Relaxed structures from a DFT study of the etch step (*Ge)2GeCl2 + HCl(g) → (*Ge)GeCl3 + *GeH (HCl breaking the Ge-Ge back bond; once the site has reacted with 1 HCl) on Ge(100)-(2×1), with one Cl on each dimer atom

They can include metastable forms and reference structures, such as a clean host or a free molecule. Learned potentials proposed many of the starting structures, and made any amorphous part.

A slab (Cl9Ge56H17), relaxed in r2SCAN+rVV10 with the first 32 atoms held:
82
Lattice="11.3135 0 0 0 11.3135 0 0 0 27.5" pbc="T T F"
H 3.676 0.848 6.005
H 9.331 0.846 6
H 4.809 1.98 6.005
H 10.467 1.982 6
H 0.846 3.674 6
H 6.505 3.676 6.005
H 1.982 4.811 6
H 7.637 4.809 6.005
H 3.674 6.503 6
H 9.333 6.505 6.005
H 4.811 7.639 6
H 10.465 7.637 6.005
H 0.848 9.333 6.005
H 6.503 9.331 6
H 1.98 10.465 6.005
H 7.639 10.467 6
Ge 2.828 0 6.937
Ge 8.485 0 6.937
Ge 0 2.828 6.937
Ge 5.657 2.828 6.937
Ge 2.828 5.657 6.937
Ge 8.485 5.657 6.937
Ge 0 8.485 6.937
Ge 5.657 8.485 6.937
Ge 1.414 1.414 8.351
Ge 7.071 1.414 8.351
Ge 4.243 4.243 8.351
Ge 9.899 4.243 8.351
Ge 1.414 7.071 8.351
Ge 7.071 7.071 8.351
Ge 4.243 9.899 8.351
Ge 9.899 9.899 8.351
Ge 11.298 0.016 9.755
Ge 8.505 2.808 9.757
Ge 2.824 2.85 9.754
Ge 0.009 5.649 9.754
Ge 5.634 5.68 9.767
Ge 2.85 8.463 9.764
Ge 8.463 8.49 9.754
Ge 5.664 11.305 9.754
Ge 4.255 1.434 11.117
Ge 7.073 4.241 11.098
Ge 9.88 7.058 11.117
Ge 1.416 9.898 11.097
Ge 9.903 1.411 11.233
Ge 1.448 4.281 11.206
Ge 7.033 9.866 11.206
Ge 4.242 7.072 11.265
Ge 2.84 0 12.467
Ge 5.691 2.84 12.51
Ge 8.474 5.623 12.509
Ge 0.001 8.473 12.467
Ge 0.058 2.855 12.615
Ge 8.459 11.255 12.615
Ge 2.826 5.672 12.732
Ge 5.641 8.489 12.732
Ge 1.486 1.394 13.955
Ge 7.017 1.366 13.96
Ge 4.302 4.167 14.042
Ge 9.948 4.297 13.959
Ge 7.147 7.013 14.042
Ge 9.921 9.829 13.954
Ge 1.355 7.181 14.059
Ge 4.134 9.96 14.059
Ge 8.277 3.037 15.161
H 7.183 4.131 15.189
Ge 0.408 10.907 15.166
Ge 5.132 0.51 15.28
Ge 3.344 2.293 15.279
Ge 10.805 6.182 15.279
Ge 9.021 7.97 15.278
Ge 2.161 9.153 15.301
Ge 5.682 5.633 15.458
Cl 4.217 7.097 16.137
Cl 11.153 0.161 17.155
Cl 8.743 2.571 17.191
Cl 5.678 0.009 17.296
Cl 2.808 2.829 17.289
Cl 11.305 5.636 17.295
Cl 8.484 8.507 17.288
Cl 6.298 5.019 17.435
Cl 2.279 9.034 17.458

A slab (Cl10Ge56H18), relaxed in r2SCAN+rVV10 with the first 32 atoms held:
84
Lattice="11.3135 0 0 0 11.3135 0 0 0 27.5" pbc="T T F"
H 3.676 0.848 6.005
H 9.331 0.846 6
H 4.809 1.98 6.005
H 10.467 1.982 6
H 0.846 3.674 6
H 6.505 3.676 6.005
H 1.982 4.811 6
H 7.637 4.809 6.005
H 3.674 6.503 6
H 9.333 6.505 6.005
H 4.811 7.639 6
H 10.465 7.637 6.005
H 0.848 9.333 6.005
H 6.503 9.331 6
H 1.98 10.465 6.005
H 7.639 10.467 6
Ge 2.828 0 6.937
Ge 8.485 0 6.937
Ge 0 2.828 6.937
Ge 5.657 2.828 6.937
Ge 2.828 5.657 6.937
Ge 8.485 5.657 6.937
Ge 0 8.485 6.937
Ge 5.657 8.485 6.937
Ge 1.414 1.414 8.351
Ge 7.071 1.414 8.351
Ge 4.243 4.243 8.351
Ge 9.899 4.243 8.351
Ge 1.414 7.071 8.351
Ge 7.071 7.071 8.351
Ge 4.243 9.899 8.351
Ge 9.899 9.899 8.351
Ge 11.303 0.013 9.755
Ge 2.826 2.842 9.751
Ge 8.504 2.817 9.757
Ge 5.635 5.687 9.766
Ge 11.305 5.655 9.762
Ge 2.857 8.464 9.761
Ge 8.46 8.491 9.759
Ge 5.67 11.292 9.752
Ge 4.256 1.41 11.107
Ge 7.081 4.264 11.101
Ge 9.852 7.057 11.143
Ge 1.432 9.899 11.097
Ge 9.894 1.404 11.222
Ge 1.444 4.279 11.186
Ge 7.037 9.866 11.223
Ge 4.254 7.086 11.267
Ge 0.007 8.475 12.449
Ge 5.711 2.815 12.462
Ge 2.862 11.294 12.492
Ge 0.048 2.846 12.585
Ge 8.414 5.66 12.581
Ge 8.462 11.26 12.632
Ge 2.833 5.668 12.693
Ge 5.645 8.504 12.772
Ge 1.454 1.372 13.925
Ge 9.94 4.282 13.93
Ge 9.927 9.81 13.949
Ge 7.019 1.389 13.965
Ge 4.299 4.122 13.952
Ge 1.377 7.178 14.021
Ge 4.166 9.972 14.135
Ge 7.053 7.029 14.2
Ge 3.285 2.316 15.221
Ge 8.276 3.066 15.172
H 7.212 4.184 15.227
Ge 10.854 6.133 15.232
Ge 0.421 10.883 15.171
Ge 5.115 0.605 15.301
Ge 9.09 7.925 15.282
Ge 2.179 9.126 15.313
Ge 5.501 5.568 15.516
Cl 3.582 6.395 16.203
Cl 5.712 8.553 17.149
Cl 11.227 0.207 17.156
Cl 8.807 2.613 17.19
Cl 2.752 2.879 17.222
Cl 0.033 5.603 17.255
Cl 5.691 0.564 17.373
Cl 9.079 8.545 17.378
H 6.953 8.849 17.398
Cl 6.218 4.966 17.458
Cl 2.317 9.008 17.465

A slab (Cl10Ge56H18), relaxed in r2SCAN+rVV10 with the first 32 atoms held:
84
Lattice="11.3135 0 0 0 11.3135 0 0 0 27.5" pbc="T T F"
H 3.676 0.848 6.005
H 9.331 0.846 6
H 4.809 1.98 6.005
H 10.467 1.982 6
H 0.846 3.674 6
H 6.505 3.676 6.005
H 1.982 4.811 6
H 7.637 4.809 6.005
H 3.674 6.503 6
H 9.333 6.505 6.005
H 4.811 7.639 6
H 10.465 7.637 6.005
H 0.848 9.333 6.005
H 6.503 9.331 6
H 1.98 10.465 6.005
H 7.639 10.467 6
Ge 2.828 0 6.937
Ge 8.485 0 6.937
Ge 0 2.828 6.937
Ge 5.657 2.828 6.937
Ge 2.828 5.657 6.937
Ge 8.485 5.657 6.937
Ge 0 8.485 6.937
Ge 5.657 8.485 6.937
Ge 1.414 1.414 8.351
Ge 7.071 1.414 8.351
Ge 4.243 4.243 8.351
Ge 9.899 4.243 8.351
Ge 1.414 7.071 8.351
Ge 7.071 7.071 8.351
Ge 4.243 9.899 8.351
Ge 9.899 9.899 8.351
Ge 11.298 0.016 9.755
Ge 2.824 2.85 9.753
Ge 8.506 2.808 9.756
Ge 0.009 5.649 9.754
Ge 5.634 5.68 9.766
Ge 2.85 8.463 9.763
Ge 8.463 8.49 9.753
Ge 5.665 11.303 9.754
Ge 4.255 1.432 11.114
Ge 7.074 4.242 11.096
Ge 9.879 7.06 11.114
Ge 1.415 9.899 11.096
Ge 9.902 1.411 11.233
Ge 1.448 4.281 11.205
Ge 7.033 9.866 11.207
Ge 4.243 7.073 11.264
Ge 2.839 0 12.467
Ge 5.691 2.838 12.503
Ge 8.475 5.624 12.507
Ge 11.311 8.477 12.464
Ge 0.057 2.855 12.615
Ge 8.458 11.257 12.617
Ge 2.826 5.674 12.729
Ge 5.639 8.488 12.734
Ge 1.485 1.394 13.956
Ge 7.012 1.367 13.959
Ge 4.298 4.16 14.031
Ge 9.948 4.299 13.959
Ge 7.15 7.013 14.041
Ge 9.918 9.827 13.958
Ge 1.349 7.181 14.051
Ge 4.131 9.962 14.06
Ge 8.277 3.037 15.159
H 7.182 4.136 15.183
Ge 0.405 10.909 15.169
Ge 5.128 0.512 15.282
Ge 3.341 2.296 15.281
Ge 10.808 6.181 15.281
Ge 9.022 7.967 15.284
Ge 2.154 9.152 15.297
Ge 5.698 5.606 15.445
Cl 4.218 7.085 16.114
Cl 11.162 0.164 17.161
Cl 8.74 2.58 17.19
Cl 5.679 0.007 17.295
Cl 2.819 2.876 17.279
Cl 0.03 5.642 17.286
Cl 8.479 8.502 17.292
Cl 6.272 5.013 17.438
Cl 2.268 9.006 17.453
H 3.369 6.266 18.41
Cl 3 5.837 19.564

A slab (Cl10Ge56H18), relaxed in r2SCAN+rVV10 with the first 32 atoms held:
84
Lattice="11.3135 0 0 0 11.3135 0 0 0 27.5" pbc="T T F"
H 3.676 0.848 6.005
H 9.331 0.846 6
H 4.809 1.98 6.005
H 10.467 1.982 6
H 0.846 3.674 6
H 6.505 3.676 6.005
H 1.982 4.81 6
H 7.637 4.809 6.005
H 3.674 6.503 6
H 9.333 6.505 6.005
H 4.81 7.639 6
H 10.465 7.637 6.005
H 0.848 9.333 6.005
H 6.503 9.331 6
H 1.98 10.465 6.005
H 7.639 10.467 6
Ge 2.828 0 6.937
Ge 8.485 0 6.937
Ge 0 2.828 6.937
Ge 5.657 2.828 6.937
Ge 2.828 5.657 6.937
Ge 8.485 5.657 6.937
Ge 0 8.485 6.937
Ge 5.657 8.485 6.937
Ge 1.414 1.414 8.351
Ge 7.071 1.414 8.351
Ge 4.243 4.243 8.351
Ge 9.899 4.243 8.351
Ge 1.414 7.071 8.351
Ge 7.071 7.071 8.351
Ge 4.243 9.899 8.351
Ge 9.899 9.899 8.351
Ge 5.682 11.277 9.741
Ge 11.301 0.017 9.758
Ge 2.812 2.843 9.753
Ge 8.506 2.821 9.758
Ge 5.638 5.69 9.762
Ge 11.293 5.657 9.767
Ge 2.864 8.467 9.753
Ge 8.465 8.488 9.767
Ge 4.243 1.375 11.066
Ge 7.061 4.251 11.1
Ge 1.434 9.893 11.085
Ge 9.898 1.416 11.228
Ge 1.403 4.264 11.196
Ge 9.845 7.057 11.173
Ge 7.064 9.88 11.233
Ge 4.267 7.101 11.258
Ge 5.667 2.78 12.407
Ge 0.03 8.48 12.459
Ge 2.859 11.287 12.479
Ge 0.013 2.848 12.646
Ge 8.411 5.62 12.601
Ge 2.815 5.674 12.631
Ge 8.484 11.289 12.653
Ge 5.662 8.525 12.771
Ge 4.296 4.174 13.84
Ge 1.517 1.407 13.936
Ge 7.019 1.439 13.952
Ge 9.88 4.277 14.022
Ge 1.395 7.142 14.007
Ge 10.027 9.893 13.956
Ge 4.188 9.99 14.122
Ge 7.171 7.126 14.173
H 5.406 5.017 14.463
Ge 3.351 2.393 15.203
Ge 10.857 6.157 15.248
Ge 0.552 10.89 15.212
Ge 5.127 0.635 15.277
Ge 8.183 3.092 15.285
Ge 9.196 8.044 15.286
Ge 2.248 9.054 15.294
H 7.101 4.109 15.656
Ge 6.05 6.692 16.352
Cl 4.1 5.845 16.709
Cl 5.805 8.741 16.96
Cl 8.934 2.306 17.129
Cl 2.709 2.824 17.206
Cl 0.184 0.112 17.253
Cl 0.061 5.606 17.26
Cl 9.164 8.716 17.33
Cl 5.635 0.56 17.37
Cl 2.39 8.696 17.405
Cl 7.336 5.762 17.798
